Relaxed structures: LuNb on amorphous HfO2

The learned potential PET-MAD made the oxide and the electrode by melting and quenching. DFT then relaxed the atoms toward forces of 0.1 eV/Å.

A periodic stack of oxide and electrode (Hf42Lu26Nb25O84), relaxed in r2SCAN:
177
Lattice="10.5 0 0 0 10.5 0 0 0 25.3752" pbc="T T T"
Hf 5.6 0.454 0.127
O 0.502 10.054 0.096
Hf 2.386 0.588 0.302
O 9.322 2.537 0.601
Hf 6.844 7.068 0.642
O 6.58 9.314 0.72
O 1.54 2.196 1.174
O 2.732 7.179 1.21
O 0.052 7.891 1.216
O 5.307 5.848 1.399
O 8.968 0.167 1.496
O 4.13 0.52 1.539
O 3.212 4.404 1.591
O 0.61 4.687 1.669
O 8.409 6.196 1.924
O 6.608 1.27 1.996
O 1.99 9.808 2.067
Hf 10.459 9.583 2.323
Hf 10.314 6.303 2.365
Hf 8.562 2.079 2.486
O 6.544 7.778 2.625
Hf 7.221 9.721 2.654
Hf 1.793 3.341 2.764
Hf 4.424 5.151 3.034
Hf 2.878 8.25 3.031
Hf 4.775 1.339 3.35
O 8.883 8.55 3.282
O 5.132 3.339 3.425
O 10.408 2.847 3.478
O 1.072 7.6 3.623
O 2.778 1.803 3.695
O 7.925 3.454 3.771
O 8.314 0.631 3.928
Hf 7.776 6.803 3.884
O 5.609 9.951 3.865
O 4.023 6.916 4.05
O 2.609 4.601 4.183
O 6.206 5.529 4.187
O 9.608 5.851 4.242
O 0.298 10.239 4.289
O 2.672 9.222 4.826
Hf 6.361 3.587 5.135
Hf 9.597 3.93 5.064
O 5.943 1.7 5.186
Hf 2.342 0.709 5.335
Hf 0.83 8.563 5.547
Hf 9.189 0.26 5.711
O 7.083 7.476 5.654
Hf 5.217 6.689 5.778
Hf 5.283 10.343 5.917
O 9.604 2.174 6.094
O 4.747 4.553 6.093
Hf 2.663 4.234 6.188
O 7.95 4.418 6.164
O 9.457 8.746 6.225
O 0.624 4.514 6.357
O 4.754 8.49 6.428
O 2.383 2.292 6.612
O 0.801 0.002 6.701
O 7.337 10.44 6.671
O 1.482 7.958 7.354
Lu 7.754 8.348 7.545
Lu 0.413 2.295 7.847
Lu 0.819 6.003 8.132
Lu 8.118 4.703 8.249
Lu 3.569 8.058 8.166
Lu 4.814 4.838 8.437
Lu 3.581 1.403 8.468
Lu 7.048 1.175 8.582
Lu 0.424 9.507 8.789
Nb 2.375 3.966 9.846
Nb 9.092 6.835 10.074
Lu 6.16 7.1 10.147
Nb 9.378 1.406 10.282
Nb 5.259 9.953 10.322
Nb 10.304 4.025 10.479
Nb 8.132 9.518 10.572
Nb 1.469 1.425 10.735
Nb 3.398 6.285 10.977
Nb 4.524 3.319 11.056
Nb 0.922 6.91 11.148
Nb 2.812 9.062 11.17
Lu 7.418 4.015 11.32
Lu 6.879 0.887 12.635
Lu 3.764 1.018 12.599
Lu 0.161 9.677 12.55
Nb 4.871 8.488 12.705
Nb 5.261 5.614 12.787
Lu 2.169 3.984 12.897
Nb 9.889 5.625 12.901
Lu 7.749 7.852 12.918
Lu 9.663 2.521 13.3
Nb 5.304 3.496 13.996
Lu 2.147 7.065 14.102
Nb 7.879 4.927 14.396
Nb 1.53 1.375 14.675
Nb 3.449 9.588 14.907
Nb 8.824 10.358 14.916
Nb 6.093 9.905 15.162
Nb 9.344 7.296 15.294
Nb 0.132 4.834 15.364
Lu 5.722 6.89 15.396
Nb 4.373 1.542 15.672
Nb 0.5 9.703 15.867
Lu 2.926 4.177 16.16
Nb 10.272 2.297 16.423
Lu 7.093 2.436 16.404
Lu 1.033 6.983 17.365
Lu 2.342 0.851 17.545
Lu 8.002 8.837 17.509
Lu 8.548 5.321 17.617
Lu 4.28 8.709 17.757
O 6.544 2.698 18.613
O 6.1 9.298 18.725
Hf 4.421 3.081 18.821
O 2.982 4.713 18.778
O 8.372 0.01 18.873
O 0.033 5.797 18.89
Hf 10.152 0.744 18.978
Hf 0.943 3.729 19.032
O 7.84 7.198 19.006
O 3.22 9.988 19.044
O 4.802 7.091 19.105
O 2.535 2.239 19.278
Hf 6.539 0.692 19.353
O 8.314 4.724 19.878
O 10.259 2.366 20.145
O 4.825 1.532 20.202
O 5.302 4.483 20.167
Hf 9.268 6.477 20.349
Hf 6.299 7.969 20.304
Hf 3.777 5.907 20.384
O 1.012 0.12 20.528
Hf 3.059 0.66 20.669
O 7.524 1.728 20.848
Hf 7.001 3.648 20.827
O 9.847 8.458 20.762
O 2.038 6.889 21.014
O 1.038 4.242 21.081
O 6.593 9.858 21.143
Hf 1.256 8.732 21.324
O 7.667 7.24 21.637
O 4.853 7.358 21.653
O 3.087 9.537 21.912
O 2.426 2.033 22.109
Hf 0.367 2.466 22.091
O 3.435 4.776 22.064
O 10.044 6.319 22.228
Hf 7.106 0.728 22.592
O 5.758 2.609 22.592
O 7.762 4.37 22.65
Hf 1.516 5.499 22.691
Hf 8.964 8.216 22.826
O 9.078 1.713 22.904
Hf 3.779 3.083 23.234
O 0.525 8.629 23.172
O 0.017 4.037 23.298
Hf 4.314 8.451 23.322
O 8.401 9.964 23.586
O 5.56 10.076 23.617
O 2.807 6.926 23.804
Hf 9.079 5.553 23.997
O 0.79 1.723 24.188
Hf 6.778 3.578 24.204
O 2.387 4.26 24.335
O 4.959 4.245 24.512
O 3.895 1.549 24.607
O 0.516 6.162 24.6
O 8.43 7.462 24.637
O 7.086 1.589 24.668
O 5.239 7.217 24.671
O 3.01 9.345 24.728
Hf 9.514 0.837 24.776
Hf 1.388 8.039 25.036
Hf 0.523 3.647 25.242
O 7.397 5.167 25.16
Hf 3.781 5.73 25.371

A periodic stack of oxide and electrode (Hf42Lu26Nb25O84), relaxed in r2SCAN:
177
Lattice="10.5 0 0 0 10.5 0 0 0 24.7756" pbc="T T T"
O 0.353 1.096 0.014
O 4.342 1.258 0.032
O 6.114 9.206 0.044
Hf 7.055 0.466 0.182
O 9.054 8.171 0.174
O 6.853 2.452 0.702
Hf 2.174 7.569 0.702
O 3.433 9.221 0.697
O 0.789 5.919 0.785
O 8.483 0.017 1.524
O 4.339 3.392 1.518
O 2.199 1.13 1.647
O 3.861 6.821 1.593
O 6.817 7.443 1.561
O 9.565 3.626 1.678
Hf 5.053 8.634 1.832
Hf 0.11 1.685 1.936
O 5.908 0.097 2.063
Hf 9.602 8.696 2.057
Hf 4.111 1.323 2.191
O 1.123 8.233 2.277
O 6.357 5.019 2.39
O 9.319 6.674 2.547
Hf 7.602 3.385 2.574
Hf 4.262 5.078 2.588
Hf 0.135 5.069 2.692
O 0.095 10.418 2.887
O 2.228 4.933 3.014
O 3.745 9.821 3.262
O 8.888 1.873 3.358
Hf 7.391 6.611 3.364
Hf 7.557 0.281 3.526
O 0.769 2.869 3.575
O 8.213 8.81 3.564
O 6.352 2.125 3.668
O 5.494 7.639 3.668
O 3.529 2.175 3.895
Hf 1.754 9.524 3.888
O 8.311 4.716 3.963
O 4.463 4.647 4.49
Hf 2.375 3.719 4.795
O 0.274 5.385 4.785
O 6.108 10.222 4.836
O 0.217 8.47 4.892
O 2.754 8.074 5.027
Hf 10.203 1.773 5.131
O 1.346 0.497 5.152
Hf 5.042 1.481 5.246
O 7.833 6.991 5.282
Hf 4.718 8.636 5.303
O 8.721 0.232 5.359
Hf 8.904 8.62 5.78
Hf 1.291 6.886 5.863
Hf 8.878 5.168 6.011
O 8.964 3.062 6.124
O 1.117 2.973 6.245
O 2.644 5.32 6.184
O 3.97 10.397 6.166
O 3.72 2.784 6.301
Hf 4.871 4.987 6.516
O 5.005 7.04 6.489
O 9.826 6.949 6.701
O 6.967 5.179 6.838
Lu 2.246 1.127 7.008
Lu 7.827 1.217 7.234
Nb 4.924 2.467 8.05
Nb 10.149 2.992 8.063
Nb 5.109 10.357 8.175
Lu 2.033 4.781 8.265
Lu 6.231 7.064 8.354
Nb 7.158 4.048 8.586
Lu 10.067 7.347 8.776
Lu 2.808 8.159 9.145
Lu 10.348 0.305 9.2
Nb 7.681 9.457 9.255
Nb 4.737 4.424 9.688
Lu 3.08 1.054 10.183
Nb 9.383 4.626 10.16
Lu 6.463 1.646 10.481
Nb 5.315 9.12 10.604
Nb 1.215 3.381 10.71
Lu 7.81 7.206 11.396
Nb 6.632 4.527 11.726
Lu 4.099 6.381 11.725
Lu 9.297 2.056 11.845
Lu 1.024 6.306 11.893
Lu 10.396 9.235 11.966
Nb 3.921 3.228 12.215
Nb 2.916 9.025 12.256
Nb 7.513 10.108 12.511
Nb 9.041 4.814 12.812
Nb 4.686 0.418 12.926
Nb 1.781 1.033 13.011
Nb 6.376 2.585 13.674
Lu 5.598 8.176 13.689
Lu 1.145 3.826 13.792
Nb 9.819 0.696 14.35
Nb 8.624 8.543 14.341
Lu 7.031 5.581 14.621
Nb 3.666 2.479 14.73
Nb 4.014 5.166 14.665
Nb 2.773 7.421 14.747
Nb 0.865 9.056 14.987
Lu 10.168 6.318 15.134
Lu 6.809 0.196 15.443
Lu 3.396 10.263 15.761
Lu 8.821 3.16 15.912
Nb 1.235 2.085 16.034
Lu 5.21 7.159 16.711
Lu 5.492 3.533 16.855
Nb 10.325 0.157 17.102
Lu 2.056 4.979 17.067
O 6.4 10.022 17.502
Lu 8.392 8.351 17.568
O 8.27 2.99 18.137
O 1.615 3.149 18.145
Lu 2.188 8.305 18.14
O 3.557 10.148 18.212
Hf 7.85 0.908 18.355
O 4.741 2.213 18.378
Hf 2.782 1.499 18.493
O 4.399 7.819 18.662
O 1.698 6.267 18.766
O 5.566 4.606 18.9
Hf 10.292 2.571 19.042
Hf 7.864 4.847 19.029
O 6.844 6.78 19.032
O 0.933 0.699 19.114
O 9.93 4.693 19.144
Hf 5.374 9.733 19.178
O 9.401 7.76 19.53
Hf 4.877 6.292 19.922
Hf 10.108 9.829 19.956
O 6.169 0.947 20.129
O 8.974 1.255 20.218
Hf 5.144 2.99 20.193
Hf 0.245 6.267 20.161
O 1.326 8.474 20.227
O 3.279 2.185 20.5
O 7.23 3.495 20.472
Hf 7.649 7.762 20.744
O 8.531 5.765 20.945
O 5.753 8.695 20.916
O 0.569 2.64 21.032
O 3.951 4.63 20.985
O 8.582 9.508 21.335
O 3.587 7.228 21.409
O 1.22 5.272 21.622
O 6.053 6.03 21.553
Hf 7.492 1.346 21.706
Hf 2.259 3.387 21.83
O 0.413 10.255 22.078
Hf 1.959 8.354 22.164
Hf 7.494 4.517 22.324
O 10.493 7.421 22.321
O 5.927 2.836 22.388
O 8.635 2.861 22.583
Hf 4.218 5.845 22.825
O 3.379 9.687 22.785
O 6.244 0.33 22.947
Hf 10.436 1.807 22.885
O 7.544 8.052 22.869
Hf 5.293 9.083 22.887
O 2.122 1.714 23.016
Hf 9.51 9.097 23.166
O 8.666 0.511 23.483
O 0.583 3.68 23.51
O 3.533 4.066 23.518
Hf 0.286 5.59 23.59
O 2.364 6.706 23.585
O 8.708 5.582 23.726
O 5.174 7.266 23.838
O 6.147 4.963 23.961
O 1.178 8.996 24.185
Hf 5.112 3.095 24.347
Hf 2.36 0.327 24.43
Hf 7.211 6.915 24.465

A periodic stack of oxide and electrode (Hf42Lu26Nb25O84), relaxed in r2SCAN:
177
Lattice="10.5 0 0 0 10.5 0 0 0 24.8204" pbc="T T T"
Hf 2.943 9.959 0.083
O 6.532 0.845 0.195
O 1.285 0.582 0.262
Hf 0.844 4.273 0.476
Hf 6.145 9.347 0.794
O 9.497 5.336 0.941
O 1.471 6.204 0.978
O 7.214 7.549 1.003
O 6.916 4.91 1.079
O 8.114 2.323 1.317
O 4.653 2.713 1.398
O 4.483 10.456 1.393
Hf 10.196 1.162 1.482
O 4.06 6.095 1.568
O 10.407 3.202 1.909
O 2.457 8.989 1.904
Hf 0.733 7.87 1.969
O 10.155 9.655 2.06
Hf 6.213 1.577 2.154
O 2.329 4.063 2.163
Hf 5.915 6.437 2.204
Hf 8.552 4.075 2.333
O 7.188 10.252 2.422
O 5.32 8.336 2.466
O 1.578 1.189 2.678
Hf 3.176 2.39 2.982
O 9.531 7.507 3.162
Hf 3.975 9.608 3.252
Hf 2.983 5.546 3.418
O 7.32 5.562 3.446
O 9.558 1.184 3.5
O 7.062 2.96 3.524
O 4.678 1.036 3.558
O 1.722 7.136 3.575
Hf 8.712 9.619 3.642
O 4.909 6.198 4.074
O 4.21 3.791 4.152
O 9.322 4.328 4.366
Hf 0.856 0.835 4.601
Hf 8.634 6.527 4.71
O 2.418 9.836 4.716
O 2.384 2.142 4.867
Hf 6.051 4.433 4.895
O 7.76 8.293 4.961
O 4.858 9.063 5.022
O 1.979 4.773 5.06
O 10.313 9.567 5.064
O 7.884 0.4 5.157
Hf 8.436 2.312 5.236
Hf 1.282 8.113 5.525
O 10.364 6.527 5.807
O 10.365 2.036 5.887
O 3.129 7.253 5.894
O 6.64 2.926 6.05
O 7.082 5.87 6.016
Hf 5.145 7.303 6.017
Hf 0.249 4.479 6.137
Hf 3.211 3.502 6.2
Hf 3.721 10.139 6.417
O 4.722 4.875 6.532
O 4.063 1.633 6.777
Lu 8.167 9.564 6.798
O 8.977 3.745 6.945
O 1.507 3.386 7.452
Lu 6.004 1.89 7.805
Nb 2.679 7.837 7.914
Lu 8.183 5.399 8.069
Nb 0.168 6.986 8.078
Lu 10.027 2.269 8.255
Nb 2.755 1.723 8.575
Lu 4.916 5.349 8.736
Lu 5.41 8.864 8.827
Lu 0.626 9.871 9.326
Lu 1.816 4.638 9.355
Nb 8.404 8.182 9.465
Nb 7.779 0.189 9.695
Nb 4.332 2.723 10.341
Lu 7.142 3.378 10.589
Nb 3.573 0.164 10.857
Lu 3.079 7.557 10.929
Nb 1.429 1.916 11.102
Nb 9.838 4.328 11.2
Nb 9.38 1.477 11.261
Lu 0.088 7.173 11.255
Nb 5.824 8.58 11.645
Nb 4.546 4.917 11.905
Lu 7.466 6.363 11.9
Nb 8.684 9.253 11.987
Lu 6.382 0.792 12.465
Nb 1.899 4.934 12.695
Nb 1.025 10.017 12.739
Lu 3.641 2.344 13.349
Nb 3.849 9.697 13.348
Nb 4.586 6.9 13.532
Lu 0.184 2.673 13.781
Nb 9.794 5.572 13.798
Nb 1.852 7.501 13.768
Lu 7.048 3.797 13.899
Nb 9.313 0.208 14.515
Nb 9.937 8.128 14.639
Lu 6.865 8.667 14.731
Nb 3.985 4.888 15.086
Nb 4.681 0.657 15.391
Nb 7.179 1.072 15.408
Lu 1.324 5.607 15.917
Lu 1.467 10.005 15.955
Lu 6.323 5.888 16.382
Lu 3.965 8.029 16.363
Lu 9.086 3.024 16.494
Lu 2.353 2.647 16.608
Nb 5.553 3.051 16.712
Lu 9.182 6.384 17.279
Lu 9.066 10.043 17.753
Lu 5.627 0.104 18.021
Hf 3.661 5.179 17.974
O 3.88 3.092 18.095
O 0.786 9.892 18.146
O 0.566 6.053 18.243
O 7.279 6.181 18.31
O 9.205 4.109 18.369
O 1.152 2.218 18.461
O 2.91 7.199 18.517
O 6.244 2.285 18.832
O 9.268 8.05 18.792
Hf 0.766 4.157 18.948
Hf 7.245 4.247 19.03
Hf 0.883 7.934 18.958
O 7.307 9.988 19.169
Hf 7.221 7.864 19.557
O 9.533 0.849 19.652
Hf 4.013 8.379 19.749
Hf 1.087 0.731 19.753
Hf 4.42 2.866 20.014
O 3.118 1.193 20.139
O 2.641 4.231 20.12
O 2.032 9.165 20.29
Hf 7.628 1.256 20.411
O 5.59 4.481 20.397
O 5.458 7.225 20.515
O 7.856 3.192 20.803
O 8.038 5.839 20.792
O 0.19 4.39 20.899
O 0.448 7.232 20.973
O 5.643 1.397 21.079
O 7.489 8.54 21.439
O 4.61 9.439 21.46
O 1.035 1.967 21.62
Hf 9.75 5.821 21.922
Hf 3.956 0.74 21.965
Hf 6.792 4.579 22.035
O 3.769 2.902 22.093
Hf 1.858 3.829 22.076
O 10.441 9.775 22.212
O 8.099 0.828 22.319
Hf 1.592 8.382 22.25
O 3.316 7.312 22.484
Hf 5.5 7.938 22.512
O 2.313 10.242 22.821
Hf 8.592 9.274 22.929
O 8.513 4.669 23.178
O 6.334 6.206 23.212
Hf 0.466 0.97 23.296
O 0.842 5.212 23.269
O 9.202 7.351 23.407
O 6.244 3.171 23.477
O 6.732 9.069 23.711
O 3.662 4.956 23.872
O 4.057 1.035 23.96
Hf 7.892 1.951 24.065
O 2.04 2.991 24.101
O 9.953 2.511 24.226
Hf 4.254 3.062 24.228
O 1.663 8.27 24.337
O 9.207 0.175 24.481
O 4.461 8.354 24.522
Hf 7.997 6.083 24.628
Hf 3.127 6.692 24.602

A periodic stack of oxide and electrode (Hf42Lu26Nb25O84), relaxed in r2SCAN:
177
Lattice="10.5 0 0 0 10.5 0 0 0 25.4074" pbc="T T T"
Hf 1.105 9.467 0.065
Hf 5.923 4.075 0.23
O 4.689 10.45 0.216
Hf 3.212 1.446 0.329
Hf 3.297 6.713 0.425
O 8.934 8.325 0.471
O 1.215 1.014 0.587
O 7.771 3.147 0.696
O 8.733 0.694 0.753
Hf 7.26 7.083 0.85
O 9.074 5.821 0.993
O 5.22 2.407 1.342
O 1.44 6.1 1.267
O 2.814 8.605 1.286
O 6.924 9.674 1.477
O 2.724 2.922 1.646
O 5.208 7.42 1.552
O 3.806 5.212 1.759
Hf 7.126 1.378 1.926
O 6.608 5.259 1.938
O 0.437 9.237 2.032
Hf 4.87 9.444 1.982
O 10.409 3.342 2.209
Hf 8.559 4.339 2.229
O 3.271 0.448 2.298
Hf 1.928 4.567 2.479
Hf 8.949 9.272 2.459
O 7.852 7.574 2.805
O 5.631 0.619 3.233
O 7.523 2.853 3.2
O 8.46 0.498 3.322
Hf 4.099 2.187 3.255
Hf 5.046 5.677 3.332
Hf 2.054 9.614 3.25
O 3.948 8.839 3.846
O 1.051 0.682 3.971
O 2.569 3.293 4.034
Hf 0.328 2.469 4.09
O 5.299 3.822 4.078
O 0.583 4.678 4.201
O 8.269 5.149 4.219
O 3.121 5.917 4.199
O 9.357 8.862 4.496
O 5.73 6.792 4.822
Hf 7.598 7.518 4.784
O 3.659 1.031 4.923
O 9.175 2.293 5.143
Hf 7.248 3.458 5.149
O 6.954 9.35 5.144
O 1.756 8.989 5.225
Hf 8.545 0.252 5.405
Hf 5.282 10.45 5.437
O 6.776 1.488 5.644
Hf 2.23 4.537 5.71
Hf 9.899 5.506 5.656
Hf 3.231 7.597 5.67
O 1.132 6.585 5.934
O 1.184 2.612 5.959
Lu 1.96 0.623 6.267
O 8.719 7.065 6.404
O 10.283 10.464 6.431
Hf 0.152 8.402 6.636
O 4.39 8.992 6.618
O 8.47 4.222 6.706
O 3.448 5.875 6.994
Lu 10.28 3.143 7.56
Lu 6.912 1.954 7.905
Lu 4.389 3.963 8.06
Lu 7.935 5.811 8.189
Lu 1.434 5.933 8.304
Nb 9.954 0.349 8.533
Lu 4.742 10.213 8.574
Lu 4.24 7.116 8.926
Nb 1.703 9.051 9.214
Nb 7.759 9.992 9.424
Lu 2.142 1.671 9.595
Lu 9.771 7.837 9.96
Nb 6.718 7.976 10.307
Nb 5.113 2.165 10.45
Nb 6.049 5.054 10.353
Lu 8.3 2.206 11.018
Lu 0.374 4.269 11.024
Nb 3.543 4.451 11.02
Nb 3.457 9.414 11.028
Nb 1.898 7.033 11.309
Nb 8.066 5.933 11.681
Lu 0.355 10.338 11.897
Nb 5.92 0.001 11.978
Nb 7.96 9.262 12.508
Lu 3.184 1.486 12.591
Lu 5.014 7.162 12.583
Lu 6.074 3.775 12.892
Nb 2.326 5.21 13.233
Lu 10.119 7.488 13.644
Nb 9.52 4.398 13.705
Nb 0.781 2.582 13.751
Nb 2.344 8.264 13.761
Nb 8.816 1.353 13.965
Nb 6.249 1.142 14.54
Nb 4.002 9.857 14.633
Nb 7.316 6.488 14.67
Nb 1.376 0.376 15.015
Nb 6.45 8.903 14.952
Lu 3.86 3.107 15.073
Nb 7.453 3.849 15.322
Nb 1.249 5.343 15.43
Lu 4.245 6.533 15.671
Lu 8.966 9.795 16.195
Nb 9.403 5.694 16.316
Lu 9.833 2.476 16.701
Lu 1.363 8.232 16.753
Lu 5.218 10.447 17.438
Lu 2.305 3.879 17.767
Lu 7.191 7.222 17.899
O 9.056 0.711 17.991
Lu 6.203 3.635 17.964
O 6.04 1.526 18.588
O 0.712 8.418 18.826
O 4.161 3.494 18.888
Hf 0.066 10.3 19.19
O 7.889 3.363 19.317
O 6.105 5.401 19.404
O 4.062 10.462 19.397
Hf 0.322 6.465 19.506
O 2.043 5.048 19.565
O 3.854 7.246 19.56
O 6.35 8.664 19.56
Hf 7.909 1.392 19.698
O 8.684 6.973 19.913
Hf 4.107 5.317 20.093
Hf 4.436 1.867 20.242
O 8.827 9.876 20.223
O 9.978 1.725 20.294
Hf 0.854 3.197 20.308
Hf 4.45 8.832 20.449
Hf 7.91 5.048 20.515
O 9.972 4.787 20.583
O 2.423 1.916 20.759
O 6.293 1.727 21
Hf 7.639 8.331 21.105
O 1.065 7.079 21.226
O 0.833 10.222 21.169
O 4.353 3.718 21.441
O 7.006 6.437 21.859
O 3.079 9.015 22.036
Hf 9.627 0.421 22.143
O 8.021 3.831 22.117
O 3.944 6.149 22.097
O 5.719 8.622 22.133
O 4.287 0.705 22.205
O 1.572 4.162 22.17
Hf 2.214 0.635 22.341
Hf 2.226 7.279 22.717
O 8.493 9.251 22.72
Hf 6.938 2.137 22.804
Hf 10.053 3.933 22.753
O 0.63 1.732 23.069
Hf 3.34 4.194 23.162
O 9.827 5.825 23.253
Hf 5.727 6.708 23.421
O 8.798 1.887 23.57
Hf 4.74 9.773 23.657
O 6.538 0.38 23.847
O 5.694 3.191 23.907
O 3.053 2.477 24.075
O 2.171 5.702 24.214
O 4.016 7.829 24.189
O 2.619 10.302 24.265
O 10.111 10.276 24.321
O 1.03 7.827 24.368
O 4.532 5.329 24.637
O 6.569 8.242 24.577
Hf 8.055 9.751 24.688
O 0.02 3.858 24.803
O 6.948 5.727 24.757
Hf 0.087 5.958 25.028
Hf 10.124 1.874 25.149

A periodic stack of oxide and electrode (Hf42Lu26Nb25O84), relaxed in r2SCAN:
177
Lattice="10.5 0 0 0 10.5 0 0 0 26.0118" pbc="T T T"
O 7.9 4.793 0.079
Hf 4.555 9.794 0.253
Hf 1.173 0.743 0.425
Hf 7.71 0.463 0.656
O 9.634 1.501 0.669
O 5.638 1.376 0.768
Hf 10.37 7.976 0.811
O 8.853 9.28 1.309
O 2.082 4.66 1.425
O 6.98 6.846 1.425
O 1.137 9.508 1.403
O 9.885 4.045 1.653
O 6.07 3.928 1.825
O 6.435 9.677 1.875
O 9.472 6.524 2.039
O 3.936 8.94 2.033
O 1.373 7.123 2.073
O 1.147 1.702 2.211
Hf 7.844 5.054 2.177
O 7.735 1.708 2.296
Hf 9.637 2.283 2.705
Hf 0.686 5.347 2.72
Hf 5.665 2.193 2.809
Hf 7.87 8.088 2.837
O 4.051 0.895 2.905
Hf 2.225 8.662 3.093
Hf 5.285 9.783 3.577
O 8.506 3.749 3.666
Hf 2.417 1.788 3.82
O 1.268 3.593 3.825
O 7.583 6.196 3.844
O 9.532 8.629 3.977
O 1.484 10.309 4.045
O 4.152 3.092 4.063
O 6.253 0.984 4.385
O 6.731 8.677 4.424
O 9.555 1.327 4.467
O 3.783 8.97 4.584
O 1.83 7.332 4.702
O 10.33 5.448 4.758
Hf 10.238 10.017 5.092
O 6.661 3.595 5.383
Hf 8.233 5.027 5.42
O 4.501 5.929 5.375
Hf 7.819 1.856 5.552
O 1.927 1.85 5.753
Hf 0.874 3.743 5.828
Hf 4.669 3.997 5.779
Hf 3.66 7.534 5.968
O 9.35 3.345 6.131
Hf 0.325 6.897 6.136
O 8.289 10.33 6.215
O 8.642 6.914 6.306
Hf 7.32 8.439 6.595
O 0.29 8.956 6.641
O 2.77 4.062 6.705
O 5.29 8.352 6.926
O 4.862 2.518 7.187
O 2.152 7.224 7.304
Lu 2.904 1.931 7.805
Lu 9.511 3.727 8.318
Lu 8.426 0.393 8.403
Lu 2.194 5.338 8.403
Nb 8.084 6.098 8.459
Lu 1.185 8.828 8.619
Lu 6.206 2.925 8.754
Lu 5.29 8.543 9.113
Nb 8.281 8.339 9.697
Nb 10.213 6.336 10.278
Lu 0.567 1.609 10.383
Nb 3.098 10.204 10.521
Lu 5.19 5.527 10.569
Nb 5.349 0.739 10.851
Nb 2.63 7.284 10.981
Nb 3.361 2.859 11.068
Nb 1.292 4.579 11.194
Nb 7.916 0.354 11.362
Lu 8.586 3.745 11.423
Lu 0.177 9.186 11.718
Nb 7.922 6.831 11.831
Lu 5.384 8.374 12.593
Lu 5.821 3.118 12.836
Nb 3.5 0.496 12.992
Nb 9.236 1.206 13.156
Lu 3.348 5.257 13.356
Nb 2.453 8.229 13.435
Lu 1.314 2.561 13.489
Lu 10.483 6.149 13.611
Nb 7.126 6.147 14.237
Lu 6.529 0.498 14.258
Lu 8.931 8.816 14.449
Nb 9.014 3.663 14.626
Nb 1.369 9.973 14.958
Nb 3.881 1.906 15.156
Nb 4.442 6.928 15.543
Nb 4.157 9.662 15.607
Nb 9.692 1.048 15.748
Nb 1.831 7.069 15.938
Lu 6.452 3.589 16.063
Nb 0.799 4.102 16.052
Nb 3.454 4.357 16.207
Nb 6.743 8.068 16.315
Lu 8.809 5.892 16.929
Lu 1.94 1.551 17.47
Nb 9.273 2.915 17.527
Lu 6.839 0.408 17.552
Lu 10.355 9.131 17.607
O 7.326 4.443 18.031
Lu 3.303 8.628 18.231
Lu 5.45 5.665 18.276
Lu 1.751 5.505 18.548
Hf 7.276 8.007 19.243
O 5.098 7.519 19.306
O 2.78 1.643 19.428
O 5.713 1.861 19.567
O 7.271 10.091 19.61
Hf 7.135 3.274 19.685
O 9.327 8.497 19.673
O 9.127 3.021 19.767
O 0.018 5.819 20.03
O 5.406 4.425 20.176
O 2.257 4.243 20.342
O 3.639 9.55 20.336
Hf 3.919 3.008 20.427
O 7.333 6.34 20.487
Hf 0.557 7.746 20.513
Hf 5.441 0.119 20.613
O 2.498 6.817 20.573
Hf 0.173 3.868 20.657
Hf 2.047 0.364 20.799
Hf 4.26 7.68 21.132
Hf 8.814 10.01 21.16
O 0.409 9.764 21.409
O 0.976 2.087 21.474
O 5.835 8.835 21.578
O 4.165 1.304 21.654
O 7.321 3.51 21.843
O 6.856 0.508 22.086
Hf 6.743 5.488 22.106
Hf 2.542 5.229 22.215
O 4.615 5.967 22.266
O 9.214 1.023 22.369
O 3.341 3.443 22.509
O 0.587 4.835 22.508
O 8.399 8.752 22.511
O 0.801 7.526 22.611
O 3.401 8.176 22.905
O 2.252 0.394 23.024
Hf 0.383 1.473 23.317
Hf 7.61 1.994 23.339
O 8.282 5.634 23.444
O 6.337 7.167 23.493
Hf 6.65 9.285 23.485
Hf 3.905 1.615 23.802
O 5.709 2.61 23.848
O 9.438 2.908 23.76
Hf 10.136 6.351 23.85
Hf 1.782 8.913 23.919
O 4.981 10.453 24.145
O 2.773 5.686 24.263
Hf 4.375 7.008 24.351
O 7.675 0.098 24.656
O 0.42 10.373 24.69
O 1.08 2.526 25.141
O 0.863 7.617 25.122
O 0.178 5.002 25.228
O 5.414 5.415 25.244
O 8.975 7.417 25.285
O 3.79 3.112 25.397
Hf 7.19 6.613 25.418
O 3.29 8.438 25.353
O 5.867 8.371 25.422
O 7.597 2.451 25.462
Hf 2.138 4.271 25.582
O 3.041 0.597 25.73
Hf 9.419 3.417 25.676
Hf 5.786 3.442 25.78
